Relaxed surfaces of NiCr2O7 (P21/c)

Miller indices refer to the conventional cell with roughly a = 10.5 Å, b = 6.9 Å, c = 10.0 Å, beta = 123.1°. A slab's termination, or an adsorbate's site, needn't be the most stable one. Unless it was free, the lattice is the bulk crystal's, which may come from another functional.

A (001) slab (16 Cr, 8 Ni and 56 O atoms), relaxed in r2SCAN+U:
80
Lattice="6.9448 0 0 0 10.4778 0 0 0 32.0056" pbc="T T F"
O 4.972 3.085 7.197
O 4.29 7.897 7.454
O 5.793 1.008 8.546
Cr 5.094 2.486 8.634
Cr 4.874 7.652 8.882
O 5.513 6.146 8.96
O 3.47 2.341 9.325
O 5.985 8.775 9.253
O 5.971 3.466 9.589
Ni 6.852 10.43 9.81
Ni 6.916 5.143 9.898
O 1.085 6.77 9.991
O 3.578 7.814 10.075
O 1.073 1.504 10.155
O 1.613 4.084 10.316
Cr 2.221 2.586 10.477
O 1.358 9.32 10.63
Cr 2.012 7.836 10.768
O 5.663 0.341 11.341
O 6.225 5.348 11.712
O 2.778 2.381 11.979
O 2.149 7.44 12.33
O 4.659 8.8 12.736
Cr 5.376 10.247 12.825
O 5.029 3.532 13.243
Cr 5.583 5.046 13.157
O 4.39 6.074 13.462
O 4.448 0.789 13.646
O 6.912 10.065 13.608
Ni 3.405 2.484 13.885
Ni 3.403 7.736 13.902
O 2.354 4.16 14.213
O 6.815 5.304 14.354
O 1.784 1.439 14.544
O 2.415 9.367 14.46
Cr 1.234 10.412 14.751
Cr 1.453 5.191 15.055
O 2.142 6.655 15.052
O 4.718 8.101 15.433
O 4.119 2.567 15.768
O 0.644 10.218 16.237
O 1.247 4.683 16.574
O 5.617 6.129 16.953
Cr 4.925 7.593 16.951
Cr 4.706 2.373 17.254
O 5.256 0.868 17.463
O 5.888 3.418 17.546
O 3.343 7.477 17.653
O 5.826 8.624 17.793
Ni 6.876 5.049 18.104
Ni 6.878 10.301 18.121
O 0.976 1.517 18.359
O 3.439 2.722 18.396
O 0.918 6.71 18.545
Cr 2.111 7.738 18.848
O 1.557 9.252 18.76
Cr 1.904 2.537 19.18
O 1.186 3.984 19.27
O 5.62 5.345 19.675
O 6.252 10.403 20.027
O 2.753 7.439 20.294
O 2.192 1.965 20.663
Cr 5.484 4.948 21.237
O 4.832 3.464 21.375
Cr 5.694 10.198 21.529
O 5.086 8.7 21.691
O 4.547 0.803 21.85
O 0.106 4.971 21.93
O 4.557 6.015 22.014
Ni 3.444 7.641 22.108
Ni 3.38 2.355 22.195
O 2.5 9.319 22.418
O 6.943 10.444 22.681
O 2.513 4.01 22.751
O 2.041 6.639 23.046
Cr 1.402 5.133 23.122
Cr 1.622 10.299 23.372
O 2.322 1.3 23.459
O 0.818 4.887 24.55
O 1.501 9.7 24.809

A (21-1) slab (24 Cr, 12 Ni and 84 O atoms), relaxed in r2SCAN+U:
120
Lattice="11.9718 0 0 -0.4877 12.1435 0 0 0 27.8002" pbc="T T F"
O 8.118 4.821 7.343
O 1.873 10.626 7.326
O 0.631 4.469 7.429
O 6.133 10.397 7.592
O 3.152 0.477 8.812
Cr 0.83 3.826 8.838
Cr 2.07 11.102 8.801
O 2.321 3.164 8.936
Cr 8.172 5.08 8.883
O 8.083 9.287 8.942
Cr 6.531 9.802 8.98
O 11.629 2.738 9.143
O 8.736 6.577 9.177
O 5.504 8.612 9.418
O 6.519 4.97 9.509
O 10.529 0.245 9.61
O 9.092 3.94 9.61
O 3.049 10.059 9.597
O 0.488 11.114 9.59
Ni 9.862 2.126 9.724
O 4.109 6.238 9.695
Ni 3.661 2.075 9.844
Ni 3.622 8.176 9.806
O 8.019 1.397 9.921
O 1.715 7.609 9.933
Ni 9.375 8.254 9.978
O 0.694 5.085 10.072
O 6.413 11.068 10.206
O 5.395 1.202 10.253
O 11.089 7.305 10.344
Cr 10.994 11.374 10.447
Cr 5.114 5.219 10.468
O 10.257 9.939 10.616
Cr 6.832 0.582 10.661
O 4.409 3.77 10.656
Cr 0.585 6.7 10.655
O 2.595 1.579 11.424
O 10.215 2.27 11.63
O 8.3 8.042 11.631
O 3.844 8.321 11.733
O 5.518 5.856 11.893
O 11.326 12.023 11.886
O 7.031 0.613 12.266
O 0.834 6.63 12.253
O 4.766 10.493 12.942
Cr 2.946 1.566 13.005
O 11.05 4.384 12.987
Cr 10.373 2.922 13.087
O 10.204 7.053 13.143
Cr 8.698 7.595 13.136
Cr 4.195 8.997 13.146
O 4.444 1.041 13.239
O 2.85 3.199 13.58
O 8.766 3.078 13.737
O 7.69 6.46 13.681
O 1.894 0.641 13.796
O 0.197 10.209 13.816
Ni 0 0 13.9
Ni 5.986 0 13.9
O 6.195 4.072 13.903
Ni -0.244 6.072 13.9
Ni 5.742 6.072 13.9
O 5.289 8.072 13.897
O 11.287 1.935 13.984
O 9.59 11.503 14.004
O 3.794 5.683 14.119
O 2.718 9.065 14.063
O 8.634 8.945 14.22
O 7.041 11.102 14.561
Cr 7.289 3.146 14.655
Cr 2.787 4.549 14.664
O 1.28 5.091 14.657
Cr 1.111 9.221 14.713
O 0.434 7.76 14.814
Cr 8.538 10.577 14.795
O 6.718 1.651 14.858
O 10.65 5.514 15.547
O 4.453 11.531 15.534
O 0.158 0.12 15.914
O 5.966 6.287 15.908
O 7.641 3.822 16.068
O 3.184 4.102 16.169
O 1.269 9.873 16.171
O 8.889 10.564 16.376
Cr 10.9 5.444 17.145
O 7.075 8.374 17.144
Cr 4.652 11.562 17.139
O 1.227 2.204 17.184
Cr 6.37 6.924 17.333
Cr 0.49 0.769 17.353
O 0.395 4.839 17.457
O 6.089 10.942 17.547
O 5.071 1.076 17.594
O 10.79 7.059 17.728
Ni 2.109 3.89 17.822
O 9.769 4.534 17.867
O 3.465 10.747 17.879
Ni 7.862 3.968 17.995
Ni 7.823 10.068 17.956
O 7.375 5.906 18.105
Ni 1.622 10.018 18.076
O 10.996 1.029 18.21
O 8.436 2.085 18.203
O 2.392 8.203 18.191
O 0.955 11.898 18.19
O 4.965 7.173 18.291
O 5.98 3.532 18.382
O 2.748 5.567 18.623
O -0.145 9.406 18.657
Cr 4.953 2.342 18.82
O 3.402 2.856 18.858
Cr 3.312 7.063 18.917
O 9.163 8.98 18.864
Cr 9.415 1.041 19
Cr 10.654 8.318 18.962
O 8.332 11.667 18.989
O 5.351 1.746 20.209
O 10.853 7.674 20.372
O 9.611 1.517 20.474
O 3.367 7.323 20.457

A (20-1) slab (16 Cr, 8 Ni and 56 O atoms), relaxed in r2SCAN+U with the first 32 atoms held:
80
Lattice="6.9448 0 0 0 16.7137 0 0 0 25.3339" pbc="T T F"
O 2.246 5.815 10.979
O 3.454 0.336 11.175
Cr 4.976 1.162 11.243
O 2.693 14.437 11.183
Cr 4.792 9.271 11.268
Ni 3.472 4.244 11.358
Ni 3.472 12.601 11.358
Cr 2.152 15.931 11.448
Cr 1.968 7.326 11.472
O 3.491 8.151 11.54
O 4.252 10.765 11.532
O 4.698 2.673 11.736
O 5.938 0.395 12.276
O 5.954 8.898 12.309
O 4.767 5.415 12.389
O 5.064 13.371 12.377
O 1.295 7.317 12.945
O 2.481 3.834 13.025
O 1.591 16.074 12.957
O 2.466 12.336 13.058
O 1.226 10.059 13.598
O 0.78 1.967 13.802
O 0.019 4.58 13.793
Cr 5.441 5.406 13.862
Cr 5.625 13.515 13.886
Ni 0 0.131 13.976
Ni 0 8.488 13.976
Cr 1.32 3.461 14.066
Cr 1.504 11.57 14.09
O 6.926 12.395 14.159
O 6.165 15.009 14.151
O 5.719 6.917 14.355
O 4.915 13.331 7.134
O 5.226 4.618 7.24
O 2.347 3.786 7.789
O 2.5 11.885 7.773
O 1.055 1.566 8.326
O 0.787 10.037 8.472
Cr 5.556 13.603 8.532
O 6.267 6.635 8.562
O 0.108 12.721 8.629
Cr 5.709 5.076 8.654
O 5.92 15.215 8.654
Cr 1.379 11.548 8.805
Ni 6.906 0.107 8.871
Cr 1.482 3.074 8.874
Ni 6.86 8.404 8.895
O 0.057 4.021 9.178
O 5.587 1.195 9.738
O 4.519 4.879 9.736
O 5.295 9.142 9.728
O 4.559 13.078 9.702
O 2.29 3.015 10.293
O 1.974 11.694 10.318
O 1.004 8.086 10.433
O 0.995 16.28 10.386
O 4.477 4.646 14.901
O 4.468 13.166 14.948
O 5.445 1.037 15.015
O 5.762 9.716 15.041
O 1.823 3.59 15.606
O 1.046 7.853 15.598
O 2.115 11.536 15.596
O 1.087 16.369 15.632
O 3.528 8.712 16.157
Ni 3.388 4.327 16.439
Cr 4.852 1.184 16.53
Cr 4.955 9.658 16.46
Ni 3.434 12.624 16.463
O 3.581 0.011 16.708
Cr 2.236 7.656 16.68
O 2.448 14.231 16.677
O 2.795 6.097 16.77
Cr 2.084 15.842 16.802
O 4.26 2.694 16.862
O 4.528 11.167 17.008
O 5.82 8.946 17.545
O 5.974 0.848 17.56
O 1.752 8.111 18.094
O 1.441 16.111 18.2
